Relaxed structures: F-43m Li2AgSb(110) on Fddd InOF(011)

3 cells of Li2AgSb(110) on 2 of InOF(011), with [001] along [01-1]; the film is strained by +0.9% and +0.4% in the plane and +0.0% along its normal. The learned potential PET-MAD placed the film on the substrate, for up to three pairs of terminations. DFT then relaxed up to 6 Å on each side of the interface, with the rest of the substrate held and the rest of the film rigid, and the same atoms of each slab alone.

The interface (30 Ag, 48 F, 48 In, 60 Li, 48 O and 30 Sb atoms), relaxed in r2SCAN+rVV10:
264
Lattice="6.6107 0 0 0 14.0899 0 0 0 56" pbc="T T F"
F 4.369 3.369 7.145
F 4.369 10.414 7.145
O 0.454 5.308 7.842
O 3.788 6.985 7.801
O 0.454 12.353 7.842
O 3.788 14.03 7.801
F 6.495 1.102 8.076
F 6.495 8.147 8.076
In 4.928 5.231 8.228
In 4.928 12.276 8.228
In 1.721 6.915 8.315
In 1.721 13.96 8.315
In 4.474 1.783 8.67
In 4.474 8.828 8.67
In 1.112 3.582 8.89
F 2.927 4.697 8.915
In 1.112 10.627 8.89
F 2.927 11.741 8.915
O 2.282 1.841 9.08
O 2.282 8.886 9.08
O 5.631 3.491 9.347
O 5.631 10.536 9.347
F 5.237 6.237 10.098
F 5.237 13.282 10.098
F 1.619 6.456 10.352
F 1.619 13.501 10.352
O 4.402 1.729 10.95
O 4.402 8.774 10.95
O 1.199 3.531 11.052
O 1.199 10.576 11.052
In 2.31 1.734 11.416
In 2.31 8.779 11.416
In 5.63 3.465 11.48
In 5.63 10.51 11.48
F 0.316 1.062 11.786
F 3.765 4.471 11.77
F 0.316 8.107 11.786
F 3.765 11.516 11.77
In 1.816 5.255 12.13
In 5.092 7.03 12.066
In 1.816 12.3 12.13
In 5.092 14.075 12.066
O 2.958 0 12.512
O 6.263 5.284 12.512
O 2.958 7.045 12.512
O 6.263 12.329 12.512
F 2.385 2.642 13.398
F 5.69 2.642 13.398
F 2.385 9.687 13.398
F 5.69 9.687 13.398
O 5.117 0 14.285
O 1.812 5.284 14.285
O 5.117 7.045 14.285
O 1.812 12.329 14.285
In 2.972 0 14.696
In 6.277 5.284 14.696
In 2.972 7.045 14.696
In 6.277 12.329 14.696
F 1.054 0.881 15.019
F 4.359 4.403 15.019
F 1.054 7.926 15.019
F 4.359 11.448 15.019
In 5.746 1.761 15.343
In 2.441 3.522 15.343
In 5.746 8.806 15.343
In 2.441 10.567 15.343
O 3.601 1.761 15.754
O 0.296 3.522 15.754
O 3.601 8.806 15.754
O 0.296 10.567 15.754
F 3.028 6.164 16.64
F 6.333 6.164 16.64
F 3.028 13.209 16.64
F 6.333 13.209 16.64
O 5.76 1.761 17.527
O 2.455 3.522 17.527
O 5.76 8.806 17.527
O 2.455 10.567 17.527
In 3.615 1.761 17.938
In 0.31 3.522 17.938
In 3.615 8.806 17.938
In 0.31 10.567 17.938
F 1.697 0.881 18.261
F 5.002 4.403 18.261
F 1.697 7.926 18.261
F 5.002 11.448 18.261
In 6.389 0 18.585
In 3.084 5.284 18.585
In 6.389 7.045 18.585
In 3.084 12.329 18.585
O 4.244 0 18.996
O 0.939 5.284 18.996
O 4.244 7.045 18.996
O 0.939 12.329 18.996
F 0.366 2.642 19.883
F 3.671 2.642 19.883
F 0.366 9.687 19.883
F 3.671 9.687 19.883
O 6.409 14.072 20.746
O 3.11 5.359 20.786
O 6.444 7.095 20.817
O 3.074 12.309 20.804
In 4.259 0.004 21.115
In 4.277 7.138 21.145
In 0.978 5.327 21.189
In 0.933 12.337 21.224
F 2.339 0.853 21.507
F 5.662 4.542 21.603
F 2.378 8.031 21.644
F 5.592 11.525 21.645
In 3.775 3.553 21.705
In 0.438 1.73 21.8
In 0.43 8.868 21.913
In 3.675 10.542 21.859
O 4.919 1.772 22.122
O 1.61 3.502 22.166
O 4.92 8.865 22.287
O 1.542 10.623 22.415
F 4.222 13.474 23.13
F 4.251 6.481 23.188
F 0.799 13.369 23.168
F 1.099 6.046 23.271
O 3.904 3.585 23.782
O 0.344 1.867 24.03
O 3.756 10.544 24.092
O 0.423 8.714 24.214
In 4.841 1.751 24.285
In 1.685 3.486 24.285
In 4.894 8.71 24.489
F 2.778 1.361 24.62
In 1.62 10.567 24.669
In 4.427 5.248 24.865
F 6.291 11.514 24.858
In 4.4 12.421 24.886
F 6.433 4.465 25.015
In 0.983 0.099 25.141
F 2.876 8.039 25.164
In 0.973 6.779 25.271
O 2.394 12.615 25.44
O 5.369 0.091 25.568
O 2.468 4.934 25.558
O 5.375 6.903 25.666
F 4.515 2.834 26.338
F 4.582 9.513 26.544
Li 3.026 8.6 26.936
Li 2.989 3.72 27.063
Li 4.979 1.252 27.152
Li 2.623 13.032 27.304
Li 5.126 6.512 27.524
Sb 1.313 10.724 27.742
Sb 1.374 1.406 27.806
Li 4.838 10.611 27.921
Ag 6.583 3.829 28.038
Sb 1.422 6.242 28.044
Ag 6.491 13.072 28.081
Ag 6.569 8.519 28.395
Li 6.233 1.467 29.981
Ag 3.142 1.485 30.098
Sb 4.684 3.814 30.105
Li 1.601 3.858 30.096
Ag 2.98 10.92 30.081
Sb 4.632 13.179 30.096
Li 1.546 13.354 30.138
Ag 3.233 6.164 30.208
Li 6.243 6.222 30.158
Li 1.723 8.463 30.157
Sb 4.598 8.59 30.226
Li 6.415 10.858 30.155
Sb 1.396 1.448 32.441
Li 4.702 1.448 32.441
Li 3.049 3.796 32.441
Ag 6.354 3.796 32.441
Sb 1.396 6.144 32.441
Li 4.702 6.144 32.441
Li 3.049 8.492 32.441
Ag 6.354 8.492 32.441
Sb 1.396 10.841 32.441
Li 4.702 10.841 32.441
Li 3.049 13.189 32.441
Ag 6.354 13.189 32.441
Ag 3.049 1.448 34.768
Li 6.354 1.448 34.768
Li 1.396 3.796 34.768
Sb 4.702 3.796 34.768
Ag 3.049 6.144 34.768
Li 6.354 6.144 34.768
Li 1.396 8.492 34.768
Sb 4.702 8.492 34.768
Ag 3.049 10.841 34.768
Li 6.354 10.841 34.768
Li 1.396 13.189 34.768
Sb 4.702 13.189 34.768
Sb 1.396 1.448 37.094
Li 4.702 1.448 37.094
Li 3.049 3.796 37.094
Ag 6.354 3.796 37.094
Sb 1.396 6.144 37.094
Li 4.702 6.144 37.094
Li 3.049 8.492 37.094
Ag 6.354 8.492 37.094
Sb 1.396 10.841 37.094
Li 4.702 10.841 37.094
Li 3.049 13.189 37.094
Ag 6.354 13.189 37.094
Ag 3.049 1.448 39.421
Li 6.354 1.448 39.421
Li 1.396 3.796 39.421
Sb 4.702 3.796 39.421
Ag 3.049 6.144 39.421
Li 6.354 6.144 39.421
Li 1.396 8.492 39.421
Sb 4.702 8.492 39.421
Ag 3.049 10.841 39.421
Li 6.354 10.841 39.421
Li 1.396 13.189 39.421
Sb 4.702 13.189 39.421
Sb 1.396 1.448 41.747
Li 4.702 1.448 41.747
Li 3.049 3.796 41.747
Ag 6.354 3.796 41.747
Sb 1.396 6.144 41.747
Li 4.702 6.144 41.747
Li 3.049 8.492 41.747
Ag 6.354 8.492 41.747
Sb 1.396 10.841 41.747
Li 4.702 10.841 41.747
Li 3.049 13.189 41.747
Ag 6.354 13.189 41.747
Ag 3.049 1.448 44.074
Li 6.354 1.448 44.074
Li 1.396 3.796 44.074
Sb 4.702 3.796 44.074
Ag 3.049 6.144 44.074
Li 6.354 6.144 44.074
Li 1.396 8.492 44.074
Sb 4.702 8.492 44.074
Ag 3.049 10.841 44.074
Li 6.354 10.841 44.074
Li 1.396 13.189 44.074
Sb 4.702 13.189 44.074
Li 4.815 1.442 46.265
Li 4.815 6.139 46.265
Li 4.815 10.836 46.265
Sb 1.343 1.448 46.446
Li 3.177 3.793 46.405
Ag 6.281 3.794 46.43
Sb 1.343 6.144 46.446
Li 3.177 8.49 46.405
Ag 6.281 8.491 46.43
Sb 1.343 10.841 46.446
Li 3.177 13.186 46.405
Ag 6.281 13.188 46.43
Ag 3.287 1.45 48.418
Ag 3.287 6.147 48.418
Ag 3.287 10.843 48.418
Li 1.532 3.799 48.517
Li 1.532 8.496 48.517
Li 1.532 13.192 48.517
Li 6.106 1.45 48.769
Sb 4.695 3.799 48.849
Li 6.106 6.146 48.769
Sb 4.695 8.496 48.849
Li 6.106 10.843 48.769
Sb 4.695 13.192 48.849

The strained slab of F-43m Li2AgSb(110) alone (30 Ag, 60 Li and 30 Sb atoms), relaxed in r2SCAN+rVV10:
120
Lattice="6.6107 0 0 0 14.0899 0 0 0 34.56" pbc="T T F"
Sb 1.384 1.46 6.682
Li 2.787 3.808 6.744
Sb 1.384 6.157 6.682
Li 2.787 8.505 6.744
Sb 1.384 10.853 6.682
Li 2.787 13.202 6.744
Li 4.849 1.46 6.991
Li 4.849 6.157 6.991
Li 4.849 10.853 6.991
Ag 6.599 3.808 7.143
Ag 6.599 8.505 7.143
Ag 6.599 13.201 7.143
Ag 2.975 1.463 9.095
Li 6.478 1.461 9.123
Sb 4.641 3.81 9.09
Ag 2.975 6.159 9.095
Li 6.478 6.158 9.123
Sb 4.641 8.507 9.09
Ag 2.975 10.856 9.095
Li 6.478 10.854 9.123
Sb 4.641 13.204 9.09
Li 1.52 3.81 9.269
Li 1.52 8.507 9.269
Li 1.52 13.204 9.269
Sb 1.395 1.463 11.463
Li 4.701 1.463 11.463
Li 3.048 3.812 11.463
Ag 6.353 3.812 11.463
Sb 1.395 6.16 11.463
Li 4.701 6.16 11.463
Li 3.048 8.508 11.463
Ag 6.353 8.508 11.463
Sb 1.395 10.856 11.463
Li 4.701 10.856 11.463
Li 3.048 13.205 11.463
Ag 6.353 13.205 11.463
Ag 3.048 1.463 13.789
Li 6.353 1.463 13.789
Li 1.395 3.812 13.789
Sb 4.701 3.812 13.789
Ag 3.048 6.16 13.789
Li 6.353 6.16 13.789
Li 1.395 8.508 13.789
Sb 4.701 8.508 13.789
Ag 3.048 10.856 13.789
Li 6.353 10.856 13.789
Li 1.395 13.205 13.789
Sb 4.701 13.205 13.789
Sb 1.395 1.463 16.116
Li 4.701 1.463 16.116
Li 3.048 3.812 16.116
Ag 6.353 3.812 16.116
Sb 1.395 6.16 16.116
Li 4.701 6.16 16.116
Li 3.048 8.508 16.116
Ag 6.353 8.508 16.116
Sb 1.395 10.856 16.116
Li 4.701 10.856 16.116
Li 3.048 13.205 16.116
Ag 6.353 13.205 16.116
Ag 3.048 1.463 18.442
Li 6.353 1.463 18.442
Li 1.395 3.812 18.442
Sb 4.701 3.812 18.442
Ag 3.048 6.16 18.442
Li 6.353 6.16 18.442
Li 1.395 8.508 18.442
Sb 4.701 8.508 18.442
Ag 3.048 10.856 18.442
Li 6.353 10.856 18.442
Li 1.395 13.205 18.442
Sb 4.701 13.205 18.442
Sb 1.395 1.463 20.769
Li 4.701 1.463 20.769
Li 3.048 3.812 20.769
Ag 6.353 3.812 20.769
Sb 1.395 6.16 20.769
Li 4.701 6.16 20.769
Li 3.048 8.508 20.769
Ag 6.353 8.508 20.769
Sb 1.395 10.856 20.769
Li 4.701 10.856 20.769
Li 3.048 13.205 20.769
Ag 6.353 13.205 20.769
Ag 3.048 1.463 23.095
Li 6.353 1.463 23.095
Li 1.395 3.812 23.095
Sb 4.701 3.812 23.095
Ag 3.048 6.16 23.095
Li 6.353 6.16 23.095
Li 1.395 8.508 23.095
Sb 4.701 8.508 23.095
Ag 3.048 10.856 23.095
Li 6.353 10.856 23.095
Li 1.395 13.205 23.095
Sb 4.701 13.205 23.095
Li 4.814 1.458 25.286
Li 4.814 6.155 25.286
Li 4.814 10.851 25.286
Li 3.176 3.809 25.427
Li 3.176 8.505 25.427
Li 3.176 13.202 25.427
Sb 1.342 1.463 25.467
Ag 6.28 3.81 25.452
Sb 1.342 6.16 25.467
Ag 6.28 8.507 25.452
Sb 1.342 10.857 25.467
Ag 6.28 13.203 25.452
Ag 3.286 1.466 27.44
Ag 3.286 6.163 27.44
Ag 3.286 10.859 27.44
Li 1.531 3.815 27.538
Li 1.531 8.511 27.538
Li 1.531 13.208 27.538
Li 6.106 1.465 27.791
Li 6.106 6.162 27.791
Li 6.106 10.859 27.791
Sb 4.694 3.815 27.87
Sb 4.694 8.511 27.87
Sb 4.694 13.208 27.87
